Relaxed point defects in SbOK3 (P1)

Each is one defect in a periodic cell, named by the atoms that it adds and removes. Nearby atoms may have rearranged, and its site needn't be the most stable one. Unless it was free, the lattice is the bulk crystal's, which may come from another functional.

One Sb vacancy (K36O12Sb11, charge +1, atomic moments summing to 0.6 μB), relaxed in r2SCAN:
59
Lattice="3.1544 4.3655 -9.106 12.3149 -0.0416 -0.1254 3.2141 -12.757 -8.9226" pbc="T T T"
Sb 18.548 -8.408 -18.126
O 13.8 -8.672 -16.857
O 17.117 -8.476 -16.828
O 10.952 -8.436 -16.831
O 7.652 -8.608 -16.704
K 6.287 -6.42 -15.362
K 12.445 -6.444 -15.448
K 15.427 -8.507 -14.863
Sb 15.686 -4.018 -14.874
K 9.355 -8.491 -14.788
Sb 9.531 -4.005 -14.797
K 12.771 -4.474 -12.687
K 6.56 -4.459 -12.638
K 15.74 -6.363 -12.178
K 9.658 -6.316 -12.1
Sb 12.667 -8.265 -11.964
K 9.546 -10.336 -11.783
K 15.913 -10.313 -11.799
Sb 6.533 -8.113 -11.825
K 9.38 -1.947 -11.792
K 15.918 -1.891 -11.794
O 9.421 -10.808 -9.163
O 3.259 -10.817 -9.092
Sb 15.407 -4.244 -9.129
O 3.234 -2.27 -9.084
O 9.366 -2.276 -9.147
Sb 9.229 -12.725 -9.032
K 8.902 -8.372 -8.96
K 14.955 -8.423 -8.994
Sb 9.288 -4.204 -8.954
K 8.619 0.148 -8.971
K 6.108 2.456 -8.86
K 12.255 -6.276 -8.786
K 12.316 2.324 -8.814
K 12.229 -10.811 -8.7
K 6.149 -6.308 -8.668
K 6.078 -10.724 -8.585
K 6.119 -2.352 -8.607
K 12.321 -2.289 -8.641
K 3.351 0.162 -8.348
O 13.96 -4.423 -7.869
O 4.5 -4.494 -7.709
O 7.816 -4.355 -7.715
O 10.674 -4.422 -7.623
K 9.394 -2.101 -6.371
K 3.09 -2.447 -6.212
K 9.16 2.625 -6.205
K 9.304 -6.148 -5.991
K 3.197 -6.14 -5.927
Sb 6.297 0.187 -5.935
Sb 12.568 0.17 -5.885
K 3.035 2.743 -5.924
K 12.478 -4.598 -5.817
K 6.151 -4.447 -5.767
K 3.381 -0.019 -3.704
K 9.616 0.655 -3.634
K 6.427 -1.962 -3.159
K 12.511 -2.06 -3.148
Sb 3.311 -3.96 -2.845

One Sb vacancy (K36O12Sb11, charge -1), relaxed in r2SCAN:
59
Lattice="3.1544 4.3655 -9.106 12.3149 -0.0416 -0.1254 3.2141 -12.757 -8.9226" pbc="T T T"
O 13.827 -8.642 -16.864
O 11.001 -8.483 -16.801
O 17.178 -8.505 -16.839
O 7.696 -8.542 -16.669
K 12.49 -6.464 -15.438
K 6.334 -6.416 -15.349
Sb 15.671 -4.028 -14.957
K 15.484 -8.584 -14.894
K 9.413 -8.475 -14.765
Sb 9.465 -4.042 -14.84
K 12.735 -4.404 -12.707
K 6.494 -4.375 -12.616
K 15.685 -6.33 -12.197
K 9.654 -6.26 -12.075
Sb 12.642 -8.312 -11.968
K 9.51 -10.364 -11.764
K 15.903 -10.313 -11.775
Sb 6.513 -8.088 -11.822
K 9.485 -1.991 -11.764
K 15.768 -1.846 -11.768
O 3.257 -10.772 -9.061
O 9.364 -10.793 -9.134
Sb 15.429 -4.245 -9.135
O 3.313 -2.273 -9.051
O 9.204 -2.321 -9.136
K 8.583 0.135 -9.064
Sb 9.246 -12.725 -9.046
Sb 15.46 -12.743 -9.03
K 14.956 -8.386 -8.947
K 8.979 -8.334 -8.923
K 12.27 -6.172 -8.859
Sb 9.25 -4.251 -8.931
K 12.34 2.322 -8.901
K 6.111 2.486 -8.874
K 12.268 -10.85 -8.715
K 6.147 -6.302 -8.658
K 12.312 -2.297 -8.695
K 6.141 -10.732 -8.601
K 6.149 -2.396 -8.592
K 3.315 0.175 -8.419
O 13.999 -4.418 -7.839
O 4.501 -4.508 -7.676
O 7.818 -4.409 -7.629
O 10.668 -4.388 -7.616
K 9.376 -2.119 -6.359
K 3.095 -2.434 -6.238
K 9.213 2.565 -6.237
Sb 6.239 0.211 -5.964
K 3.171 -6.112 -5.92
K 9.292 -6.078 -5.921
Sb 12.578 0.19 -5.888
K 3.093 2.719 -5.938
K 12.471 -4.569 -5.815
K 6.127 -4.478 -5.707
K 3.334 -0.13 -3.696
K 9.606 0.59 -3.628
K 6.509 -1.979 -3.17
K 12.404 -2.073 -3.143
Sb 3.273 -3.974 -2.88

One O vacancy (K36O11Sb12, charge -1, atomic moments summing to 0.4 μB), relaxed in r2SCAN:
59
Lattice="3.1544 4.3655 -9.106 12.3149 -0.0416 -0.1254 3.2141 -12.757 -8.9226" pbc="T T T"
O 17.131 -8.563 -16.89
O 13.847 -8.621 -16.812
O 10.976 -8.462 -16.821
O 7.694 -8.587 -16.743
K 12.507 -6.44 -15.381
K 6.313 -6.429 -15.307
Sb 9.529 -4.048 -14.895
Sb 15.688 -4.045 -14.898
K 15.535 -8.579 -14.848
K 9.379 -8.368 -14.773
K 12.704 -4.168 -12.723
K 6.649 -4.316 -12.533
K 15.738 -6.355 -12.178
Sb 12.68 -8.299 -11.95
K 9.647 -6.239 -11.975
Sb 6.483 -8.255 -11.888
K 9.65 -1.934 -11.925
Sb 12.633 0.329 -11.929
Sb 6.486 0.381 -11.888
K 9.601 -10.319 -11.773
K 15.761 -10.347 -11.799
K 15.76 -1.845 -11.836
O 15.518 -10.825 -9.166
O 15.454 -2.377 -9.223
O 9.429 -10.803 -9.141
Sb 15.406 -4.31 -9.075
Sb 9.241 -4.049 -9.087
Sb 15.427 -12.753 -9.044
Sb 9.269 -12.722 -8.987
K 8.806 -0.149 -8.959
K 15.035 0.105 -8.986
K 8.867 -8.343 -8.935
K 14.987 -8.35 -8.927
K 12.105 -6.137 -8.792
K 12.243 2.25 -8.818
K 12.282 -10.763 -8.665
K 6.326 -6.112 -8.704
K 12.396 -2.335 -8.689
K 6.137 2.32 -8.731
K 6.098 -10.706 -8.631
K 6.013 -2.303 -8.606
O 13.986 -4.482 -7.781
O 4.52 -4.461 -7.662
O 10.673 -4.174 -7.658
O 7.84 -4.151 -7.63
K 9.339 -2.379 -6.157
K 3.126 -2.344 -6.243
K 9.276 -5.93 -6.121
K 9.223 2.584 -6.13
K 3.115 2.602 -6.035
K 3.18 -6.062 -5.871
Sb 12.551 0.161 -5.875
K 12.362 -4.485 -5.785
Sb 6.384 0.161 -5.825
K 6.201 -4.329 -5.715
K 3.41 0.032 -3.652
K 9.57 0.093 -3.706
K 12.564 -2.156 -3.156
K 6.424 -2.139 -3.053

One interstitial K atom (K37O12Sb12, charge +1), loosely relaxed in r2SCAN:
61
Lattice="3.1544 4.3655 -9.106 12.3149 -0.0416 -0.1254 3.2141 -12.757 -8.9226" pbc="T T T"
Sb 12.109 -8.368 -17.878
O 17.034 -8.287 -16.949
O 13.664 -8.647 -16.765
O 10.791 -8.566 -16.472
K 8.738 -6.934 -15.949
K 5.743 -6.316 -15.242
K 12.297 -6.665 -15.007
Sb 15.585 -3.963 -14.916
K 15.382 -8.555 -14.846
Sb 9.691 -3.82 -14.807
K 9.139 -9.574 -14.665
K 12.751 -3.785 -12.657
K 6.741 -4.169 -12.631
Sb 6.51 -7.978 -12.198
K 15.655 -6.278 -12.164
K 9.693 -6.385 -12.086
K 9.585 -1.659 -11.864
K 15.84 -1.718 -11.896
Sb 12.694 0.391 -11.89
K 15.777 -10.468 -11.784
Sb 12.703 -8.44 -11.75
K 9.611 -10.273 -11.479
K 6.468 -9.957 -9.373
O 9.515 -2.244 -9.269
Sb 15.434 -4.158 -9.19
O 3.31 -2.194 -9.164
Sb 15.401 -12.748 -9.052
Sb 9.29 -4.153 -9.107
K 15.112 0.239 -8.995
O 9.06 -10.796 -8.917
K 15.056 -8.521 -8.902
K 9.045 0.178 -8.905
K 6.137 2.111 -8.865
O 3.774 -10.876 -8.809
K 12.396 -6.206 -8.83
K 6.136 -2.159 -8.772
K 12.295 -2.161 -8.782
K 12.228 2.366 -8.838
K 12.01 -10.833 -8.658
K 6.289 -6.178 -8.719
K 9.486 -8.356 -8.069
O 14.001 -4.276 -7.901
O 4.233 3.548 -7.871
O 4.548 -4.451 -7.814
O 10.702 -4.471 -7.826
O 7.845 -4.193 -7.828
K 3.122 -2.252 -6.364
K 9.42 -2.231 -6.386
K 3.241 -5.944 -5.965
K 9.284 2.41 -5.951
K 2.713 2.564 -5.991
K 9.213 -5.681 -5.903
K 12.408 -4.434 -5.884
Sb 12.451 0.182 -5.9
K 6.181 -4.065 -5.836
Sb 6.463 -0.111 -5.779
K 3.491 -0.244 -3.701
K 9.582 -0.177 -3.583
K 12.594 -2.138 -3.199
K 6.469 -2.155 -2.957
Sb 3.358 -3.971 -2.883

One interstitial Sb atom (K36O12Sb13, charge +1, atomic moments summing to 0.8 μB), loosely relaxed in r2SCAN:
61
Lattice="3.1544 4.3655 -9.106 12.3149 -0.0416 -0.1254 3.2141 -12.757 -8.9226" pbc="T T T"
O 17.054 -8.46 -16.983
O 13.775 -8.58 -16.856
O 7.607 -8.665 -16.821
O 10.911 -8.481 -16.786
K 6.264 -6.492 -15.406
K 12.369 -6.528 -15.288
K 15.498 -8.531 -14.912
Sb 15.512 -4.027 -14.854
K 9.258 -8.535 -14.798
Sb 9.227 -4.156 -14.756
K 6.091 -4.644 -12.703
K 12.236 -4.342 -12.597
K 15.43 -6.339 -12.18
Sb 6.313 -8.23 -11.967
K 9.394 -6.43 -11.955
Sb 12.527 -8.24 -11.854
K 15.604 -1.801 -11.862
Sb 6.337 0.426 -11.877
K 15.684 -10.245 -11.823
K 8.542 -2.31 -11.693
K 9.494 -10.12 -11.593
Sb 11.54 -0.848 -11.565
O 15.496 -2.286 -9.2
Sb 15.367 -12.711 -9.127
O 3.265 -10.75 -9.085
K 8.922 -0.046 -9.054
Sb 9.164 -12.649 -8.986
O 9.243 -10.718 -9.029
Sb 9.47 -4.304 -8.986
Sb 3.269 -4.181 -8.95
K 15.201 0.25 -8.996
K 14.901 -8.394 -8.89
O 8.533 -2.619 -8.898
K 12.186 2.358 -8.911
K 6.043 -6.496 -8.827
K 6.144 2.314 -8.736
K 6.085 -10.718 -8.622
K 12.126 -10.709 -8.633
K 12.303 -6.185 -8.635
K 5.991 -1.99 -8.632
K 12.661 -2.282 -8.54
K 8.939 -8.219 -8.376
O 8.346 -5.543 -8.018
O 14.174 -4.49 -7.786
O 4.75 -4.347 -7.714
O 10.789 -4.059 -7.581
K 9.495 -1.952 -6.379
K 3.497 -2.246 -6.189
K 9.189 2.632 -6.146
K 2.976 2.655 -6.119
K 6.641 -4.837 -6.027
Sb 12.525 0.297 -5.995
K 3.197 -6.008 -5.849
K 9.769 -5.912 -5.78
Sb 6.395 0.269 -5.761
K 12.647 -4.063 -5.73
K 9.485 0.447 -3.604
K 3.572 0.478 -3.596
K 6.359 -2.199 -3.193
K 13.017 -1.628 -3.208
Sb 10.092 -3.199 -3.07

One interstitial Sb atom (K36O12Sb13, charge -1), relaxed in r2SCAN:
61
Lattice="3.1544 4.3655 -9.106 12.3149 -0.0416 -0.1254 3.2141 -12.757 -8.9226" pbc="T T T"
O 17.12 -8.501 -16.996
O 7.677 -8.584 -16.771
O 13.838 -8.534 -16.848
O 10.976 -8.443 -16.82
K 6.297 -6.509 -15.372
K 12.475 -6.494 -15.277
K 15.6 -8.629 -14.925
Sb 15.522 -3.961 -14.885
K 9.353 -8.405 -14.805
Sb 9.165 -4.19 -14.837
K 6.12 -4.516 -12.747
K 12.211 -4.176 -12.677
K 15.449 -6.268 -12.188
K 9.422 -6.354 -11.979
Sb 12.571 -8.19 -11.859
Sb 6.331 -8.14 -11.932
K 15.527 -1.643 -11.852
K 15.742 -10.227 -11.801
K 8.695 -2.243 -11.733
K 9.514 -10.056 -11.588
Sb 11.695 -0.877 -11.467
O 15.547 -10.769 -9.194
K 9.034 -0.025 -9.195
Sb 15.449 -12.703 -9.112
K 14.952 0.286 -9.145
Sb 9.246 -12.586 -8.998
O 9.326 -10.651 -9.006
Sb 9.489 -4.272 -8.966
O 3.269 -2.178 -9.046
K 12.206 2.359 -8.979
Sb 3.346 -4.113 -8.945
O 8.55 -2.587 -8.905
K 15.06 -8.339 -8.815
K 6.116 -6.415 -8.81
K 6.04 -1.871 -8.652
K 6.166 2.332 -8.732
K 6.125 -10.684 -8.635
K 12.25 -10.686 -8.646
K 12.357 -6.11 -8.635
K 12.705 -2.237 -8.506
K 8.994 -8.156 -8.246
O 8.39 -5.476 -7.922
O 14.242 -4.44 -7.789
O 4.821 -4.292 -7.699
O 10.848 -3.997 -7.608
K 9.559 -1.857 -6.405
K 3.6 -2.154 -6.213
K 9.236 2.65 -6.159
K 3.152 2.59 -6.061
Sb 12.625 0.373 -5.959
K 6.657 -4.909 -5.912
K 3.232 -5.911 -5.827
K 9.85 -5.691 -5.659
K 12.705 -3.898 -5.711
Sb 6.426 0.369 -5.738
K 9.529 0.426 -3.607
K 3.727 0.179 -3.49
K 6.637 -2.316 -3.272
K 13.059 -1.611 -3.175
Sb 10.158 -3.032 -3.123
Sb 3.31 -3.846 -2.819

One interstitial Sb atom (K36O12Sb13, charge -3), loosely relaxed in r2SCAN:
61
Lattice="3.1544 4.3655 -9.106 12.3149 -0.0416 -0.1254 3.2141 -12.757 -8.9226" pbc="T T T"
Sb 12.454 -8.429 -17.954
O 17.197 -8.38 -16.918
O 7.71 -8.777 -16.748
O 11.025 -8.771 -16.696
O 13.87 -8.475 -16.635
K 6.626 -6.479 -15.372
K 12.211 -6.922 -15.059
Sb 16.287 -4.193 -14.973
K 15.729 -8.14 -14.799
K 9.326 -8.907 -14.699
K 12.994 -3.978 -14.396
K 6.729 -4.566 -12.587
K 10.161 -6.238 -12.023
K 15.316 -6.228 -11.991
K 15.842 -10.341 -11.852
Sb 6.526 -8.212 -11.94
Sb 12.601 -8.925 -11.845
K 10.169 -2.156 -11.807
K 15.358 -2.131 -11.817
K 9.436 -10.445 -11.659
Sb 12.708 -4.256 -11.228
K 9.114 0.133 -9.468
O 9.466 -2.306 -9.152
K 14.855 0.072 -9.175
O 3.575 -10.863 -9.119
O 3.187 -2.298 -9.058
O 9.112 -10.879 -8.998
K 8.62 -8.37 -9.011
Sb 15.337 -4.281 -8.965
K 15.321 -8.433 -8.886
Sb 9.253 -4.212 -8.882
K 5.969 -2.165 -8.702
K 6.112 2.124 -8.72
K 12.298 2.467 -8.737
K 6.251 -10.914 -8.612
K 12.254 -10.684 -8.645
K 12.318 -6.254 -8.586
K 6.076 -6.007 -8.611
K 12.265 -2.394 -8.499
O 7.729 -4.092 -7.661
O 14.011 -4.362 -7.538
O 4.498 -4.252 -7.503
O 10.548 -4.47 -7.448
K 9.296 -2.004 -6.381
K 3.053 -2.217 -6.282
K 9.424 2.321 -6.127
K 3.006 2.555 -6.076
Sb 6.34 -8.403 -5.968
Sb 12.517 0.239 -5.91
Sb 6.198 0.159 -5.791
K 3.311 -5.948 -5.743
K 8.858 -5.452 -5.678
K 12.398 -4.552 -5.626
K 6.072 -3.827 -5.625
K 3.226 -0.013 -3.666
K 9.49 0.142 -3.531
K 12.448 -2.054 -3.211
K 6.297 -1.909 -3.013
Sb 3.209 -3.792 -2.779
Sb 9.316 -3.489 -2.78
Sb 12.288 -0.028 -0.159

One interstitial O atom (K36O13Sb12, charge -2), loosely relaxed in r2SCAN:
61
Lattice="3.1544 4.3655 -9.106 12.3149 -0.0416 -0.1254 3.2141 -12.757 -8.9226" pbc="T T T"
O 17.125 -8.485 -16.927
O 10.96 -8.385 -16.876
O 13.833 -8.579 -16.832
O 7.687 -8.537 -16.739
K 6.257 -6.378 -15.351
K 12.603 -6.321 -15.371
K 15.547 -8.66 -14.882
Sb 9.48 -4.126 -14.924
Sb 15.719 -3.997 -14.903
K 9.381 -8.107 -14.804
K 6.785 -4.433 -12.492
K 12.595 -4.151 -12.361
K 15.713 -6.317 -12.246
Sb 12.748 -8.355 -11.977
Sb 6.492 -8.177 -11.892
K 9.848 -6.145 -11.918
K 15.88 -1.781 -11.883
Sb 12.652 0.411 -11.929
K 15.81 -10.34 -11.833
K 9.607 -10.233 -11.798
K 9.77 -2.086 -11.671
O 10.873 -4.195 -10.462
O 15.554 -10.792 -9.212
O 3.388 -2.334 -9.184
Sb 15.439 -12.718 -9.064
O 9.465 -10.717 -9.149
Sb 15.428 -4.276 -9.101
O 9.024 -2.367 -9.128
K 8.796 0.094 -9.075
Sb 9.274 -12.636 -9.019
K 15.045 -8.317 -8.962
Sb 9.244 -4.32 -9.033
K 14.887 0.006 -8.98
K 8.892 -8.256 -8.882
K 12.207 -6.043 -8.936
K 12.252 2.32 -8.863
K 12.051 -2.405 -8.819
K 6.098 -10.668 -8.709
K 12.297 -10.719 -8.71
K 6.242 -6.221 -8.69
K 6.103 2.363 -8.736
K 6.253 -2.376 -8.537
O 13.969 -4.288 -7.842
O 4.489 -4.553 -7.662
O 10.596 -4.402 -7.61
O 7.805 -4.422 -7.545
K 9.185 -2.412 -6.354
K 3.218 -2.298 -6.315
K 9.143 2.664 -6.168
K 3.218 2.614 -6.016
K 3.079 -6.038 -5.857
K 9.324 -6.015 -5.918
Sb 12.604 0.205 -5.905
K 12.357 -4.357 -5.827
Sb 6.356 0.28 -5.821
K 6.156 -4.702 -5.648
K 9.587 0.095 -3.845
K 3.416 -0.037 -3.657
K 6.462 -2.122 -3.184
K 12.543 -2.098 -3.181
Sb 3.329 -3.846 -2.867

One interstitial O atom (K36O13Sb12, charge -1, atomic moments summing to 0.7 μB), loosely relaxed in r2SCAN:
61
Lattice="3.1544 4.3655 -9.106 12.3149 -0.0416 -0.1254 3.2141 -12.757 -8.9226" pbc="T T T"
O 13.827 -8.622 -16.852
O 17.125 -8.487 -16.922
O 10.958 -8.395 -16.88
O 7.682 -8.531 -16.734
K 6.258 -6.376 -15.365
K 12.602 -6.362 -15.374
K 15.528 -8.647 -14.901
Sb 9.514 -4.103 -14.901
Sb 15.682 -3.982 -14.941
K 9.383 -8.115 -14.82
K 6.724 -4.359 -12.593
K 12.531 -4.164 -12.36
K 15.718 -6.293 -12.267
Sb 12.738 -8.309 -11.977
K 9.807 -6.222 -11.995
Sb 6.544 -8.093 -11.87
K 15.843 -1.802 -11.895
Sb 12.645 0.322 -11.94
K 15.837 -10.304 -11.829
K 9.618 -10.25 -11.805
K 9.702 -2.005 -11.676
O 10.729 -4.265 -10.447
O 9.474 -10.752 -9.168
O 15.552 -10.795 -9.223
O 3.406 -2.328 -9.186
Sb 15.437 -12.719 -9.061
Sb 15.431 -4.267 -9.11
O 9.067 -2.291 -9.072
Sb 9.265 -12.67 -9.034
K 14.979 -8.336 -8.97
Sb 9.316 -4.203 -8.97
K 14.978 0.034 -8.971
K 8.76 0.175 -9.008
K 12.23 -6.06 -8.898
K 12.268 2.295 -8.862
K 8.945 -8.307 -8.848
K 12.114 -2.331 -8.793
K 6.101 -10.674 -8.704
K 12.291 -10.742 -8.717
K 6.149 -6.325 -8.702
K 6.09 2.375 -8.734
K 6.211 -2.334 -8.585
O 13.964 -4.264 -7.857
O 4.493 -4.556 -7.671
O 7.806 -4.507 -7.685
O 10.627 -4.356 -7.563
K 9.189 -2.361 -6.281
K 3.23 -2.3 -6.309
K 9.138 2.666 -6.16
K 3.216 2.624 -5.999
K 9.371 -6.069 -5.906
K 3.072 -6.027 -5.873
Sb 12.616 0.197 -5.889
K 12.409 -4.332 -5.786
Sb 6.371 0.239 -5.825
K 6.175 -4.703 -5.693
K 9.606 0.148 -3.801
K 3.442 -0.099 -3.648
K 6.471 -2.145 -3.158
K 12.541 -2.114 -3.163
Sb 3.34 -3.915 -2.857

K in place of one Sb atom (K37O12Sb11, charge -2), loosely relaxed in r2SCAN:
60
Lattice="3.1544 4.3655 -9.106 12.3149 -0.0416 -0.1254 3.2141 -12.757 -8.9226" pbc="T T T"
O 13.827 -8.876 -16.724
O 17.105 -7.717 -16.728
O 10.248 -8.555 -16.573
K 11.946 -6.737 -15.835
K 6.876 -6.348 -15.359
K 12.09 -9.804 -15.071
K 5.342 -9.785 -14.962
K 8.526 -9.378 -15.043
K 15.173 -7.657 -14.93
Sb 15.761 -3.859 -14.75
Sb 9.598 -3.839 -14.705
K 12.748 -4.437 -12.86
K 6.585 -4.202 -12.576
K 9.729 -6.458 -12.358
Sb 6.539 -7.965 -12.061
K 15.804 -6.312 -11.977
K 9.454 -10.102 -11.755
K 15.838 -1.67 -11.792
Sb 12.723 0.213 -11.807
K 16.028 -10.239 -11.716
Sb 12.782 -8.236 -11.726
K 9.618 -1.746 -11.685
O 9.098 -10.496 -9.305
Sb 14.918 -12.653 -9.196
O 3.86 -11.139 -9.079
O 9.369 -2.265 -9.059
O 3.562 -2.158 -9.054
Sb 9.466 -4.199 -8.984
Sb 3.299 -4.069 -9.001
K 11.568 -11.121 -8.89
K 5.935 2.223 -8.903
K 6.452 -10.611 -8.789
K 12.418 -2.157 -8.75
K 9.349 -8.14 -8.749
K 6.249 -6.42 -8.686
K 6.384 -2.244 -8.651
K 15.257 0.267 -8.671
K 14.349 -9.237 -8.638
K 12.541 -6.148 -8.647
K 9.101 0.228 -8.591
K 12.278 2.208 -8.613
O 3.433 2.969 -8.443
O 7.997 -4.536 -7.786
O 14.168 -4.204 -7.847
O 4.708 -4.477 -7.743
O 10.868 -4.338 -7.655
K 3.461 -2.313 -6.239
K 9.503 -2.324 -6.157
K 3.279 -6.022 -5.969
K 9.542 -5.977 -5.843
K 6.38 -4.512 -5.772
K 12.642 -4.096 -5.751
Sb 12.664 -0.085 -5.756
Sb 6.545 0.005 -5.746
K 3.459 -0.015 -3.795
K 9.735 0.557 -3.774
K 6.693 -2.237 -3.127
Sb 3.511 -3.905 -2.839
K 12.537 -2.122 -2.818
K 5.604 -0.272 -0.398

K in place of one O atom (K37O11Sb12, charge +1), loosely relaxed in r2SCAN:
60
Lattice="3.1544 4.3655 -9.106 12.3149 -0.0416 -0.1254 3.2141 -12.757 -8.9226" pbc="T T T"
O 7.685 -8.723 -16.888
O 13.857 -8.62 -16.883
O 17.142 -8.471 -16.94
O 10.983 -8.439 -16.879
K 6.351 -6.493 -15.43
K 12.469 -6.397 -15.435
K 9.317 -8.521 -14.892
K 15.537 -8.403 -14.915
Sb 9.531 -4.127 -14.939
Sb 15.793 -4.112 -14.9
K 6.61 -4.386 -12.809
K 12.9 -4.444 -12.422
K 9.621 -6.317 -12.154
K 15.808 -6.336 -12.112
Sb 6.535 -8.184 -11.961
K 15.857 -10.322 -11.899
Sb 12.697 -8.186 -11.881
Sb 12.642 0.055 -11.934
K 9.635 -10.244 -11.803
K 15.763 -1.954 -11.811
K 9.506 -1.837 -11.58
Sb 15.193 -4.238 -9.261
K 6.457 -1.574 -9.348
O 3.332 -10.837 -9.176
O 9.444 -10.786 -9.2
Sb 9.274 -12.703 -9.048
K 8.73 -8.381 -9.034
K 15.058 -8.441 -8.98
O 9.21 -2.332 -9.043
K 14.921 -0.065 -9.036
Sb 8.912 -4.246 -8.903
O 3.714 -2.386 -8.861
K 6.225 2.294 -8.876
K 12.327 2.366 -8.929
K 5.986 -6.299 -8.8
K 12.059 -2.486 -8.795
K 6.093 -10.807 -8.697
K 12.243 -10.713 -8.723
K 12.256 -6.28 -8.746
K 9.526 0.152 -8.337
O 10.348 -4.655 -7.668
O 13.919 -4.254 -7.723
O 7.407 -4.209 -7.68
K 5.324 -2.818 -6.817
K 2.414 -2.151 -6.18
K 9.206 -2.441 -6.113
K 3.061 2.579 -6.114
K 9.237 2.805 -6.071
K 3.007 -6.011 -6.014
Sb 12.345 0.219 -5.96
K 9.589 -6.554 -5.902
K 12.21 -4.577 -5.785
Sb 6.522 0.334 -5.836
K 6.758 -5.145 -5.337
K 9.542 0.361 -3.68
K 3.589 0.03 -3.636
Sb 3.376 -3.875 -3.174
K 12.437 -2.159 -3.188
K 6.512 -2.165 -3.058
Sb 12.19 -0.031 -0.224

K in place of one O atom (K37O11Sb12, charge -1), loosely relaxed in r2SCAN:
60
Lattice="3.1544 4.3655 -9.106 12.3149 -0.0416 -0.1254 3.2141 -12.757 -8.9226" pbc="T T T"
O 17.161 -8.513 -16.962
O 13.859 -8.566 -16.867
O 11.001 -8.313 -16.92
O 7.72 -8.533 -16.848
K 12.568 -6.35 -15.466
K 6.289 -6.374 -15.427
Sb 15.642 -4.158 -14.952
K 15.583 -8.438 -14.915
K 9.374 -8.084 -14.9
Sb 9.481 -4.195 -14.923
K 12.234 -4.47 -12.487
K 6.443 -4.403 -12.495
K 15.684 -6.279 -12.147
K 15.723 -10.356 -11.952
Sb 12.591 -8.248 -11.962
K 9.468 -10.221 -11.874
Sb 6.384 -8.302 -11.948
K 9.384 -6.258 -11.928
K 15.44 -2.097 -11.876
Sb 12.458 0.149 -11.893
K 9.314 -1.914 -11.158
K 5.685 -1.213 -9.479
O 15.529 -10.821 -9.326
O 9.526 -10.739 -9.254
Sb 15.443 -12.742 -9.139
Sb 9.309 -12.644 -9.074
K 15.092 -8.355 -9.141
O 3.286 -2.318 -9.067
K 9.14 -8.282 -8.869
Sb 9.454 -4.483 -8.925
Sb 3.515 -4.264 -8.922
K 14.591 -0.025 -8.916
K 12.262 2.402 -8.932
K 12.325 -10.718 -8.796
K 6.12 -10.645 -8.819
K 6.257 -6.334 -8.812
K 6.23 2.442 -8.847
K 12.382 -6.258 -8.746
K 12.347 -2.648 -8.67
O 9.275 -2.464 -8.582
K 9.494 0.028 -8.269
O 14.272 -4.548 -7.878
O 10.842 -4.52 -7.409
O 4.78 -4.448 -7.424
K 6.944 -2.917 -7.398
K 3.338 -2.308 -6.306
K 9.127 2.842 -6.151
K 3.206 2.643 -6.127
K 3.217 -6.231 -5.979
K 9.908 -2.511 -5.966
K 9.594 -6.264 -5.856
Sb 12.465 0.204 -5.931
Sb 6.394 0.302 -5.905
K 12.769 -4.648 -5.752
K 6.111 -5.121 -5.173
K 3.305 0.037 -3.768
K 9.416 0.41 -3.774
K 12.434 -2.161 -3.164
Sb 3.274 -3.697 -3.103
K 6.402 -2.105 -3.136

Sb in place of one K atom (K35O12Sb13, charge +2), loosely relaxed in r2SCAN:
60
Lattice="3.1544 4.3655 -9.106 12.3149 -0.0416 -0.1254 3.2141 -12.757 -8.9226" pbc="T T T"
O 17.148 -8.556 -17.019
O 13.895 -8.582 -16.913
O 7.709 -8.622 -16.832
O 11.023 -8.271 -16.76
K 6.239 -6.534 -15.38
K 12.576 -6.263 -15.435
K 12.472 -9.858 -15.008
K 15.585 -8.534 -14.956
Sb 15.868 -4.073 -15.008
K 9.329 -8.734 -14.828
Sb 9.729 -3.557 -14.572
K 6.243 -4.335 -12.6
K 15.508 -6.324 -12.287
K 9.473 -6.204 -12.251
K 12.533 -3.999 -12.347
Sb 12.139 -0.247 -12.339
Sb 6.396 -8.048 -11.989
Sb 12.427 -8.113 -11.87
K 15.696 -1.846 -11.909
K 9.05 -10.426 -11.839
K 15.675 -10.229 -11.832
K 8.772 -1.606 -11.364
K 9.625 -8.273 -9.412
Sb 15.425 -4.202 -9.272
O 9.449 -10.73 -9.201
Sb 15.47 -12.723 -9.145
O 3.3 -10.748 -9.082
O 3.292 -2.229 -9.141
Sb 9.26 -12.64 -9.006
K 14.958 -8.352 -8.955
K 4.014 0.178 -8.872
K 12.271 2.257 -8.915
K 6.317 2.549 -8.95
K 12.48 -6.113 -8.768
Sb 9.277 -4.3 -8.755
O 8.861 -2.435 -8.819
K 12.317 -10.794 -8.736
K 6.31 -6.496 -8.746
K 6.158 -10.637 -8.647
K 12.617 -2.096 -8.535
K 6.237 -2.543 -8.185
K 8.99 0.096 -8.248
O 4.646 -4.647 -8.101
O 14.153 -4.325 -7.82
O 10.856 -4.264 -7.681
O 8.027 -4.877 -7.291
K 3.492 -2.456 -6.313
K 9.991 -6.448 -6.138
K 3.016 2.55 -6.149
K 9.376 -2.356 -6.031
K 3.481 -5.844 -5.943
Sb 6.189 0.316 -5.872
Sb 12.078 0.302 -5.854
K 12.668 -4.373 -5.767
Sb 7.065 -5.115 -5.387
K 2.824 -0.163 -3.817
K 9.082 0.725 -3.655
K 6.105 -2.235 -3.373
K 12.002 -2.093 -3.193
Sb 2.856 -3.762 -2.846
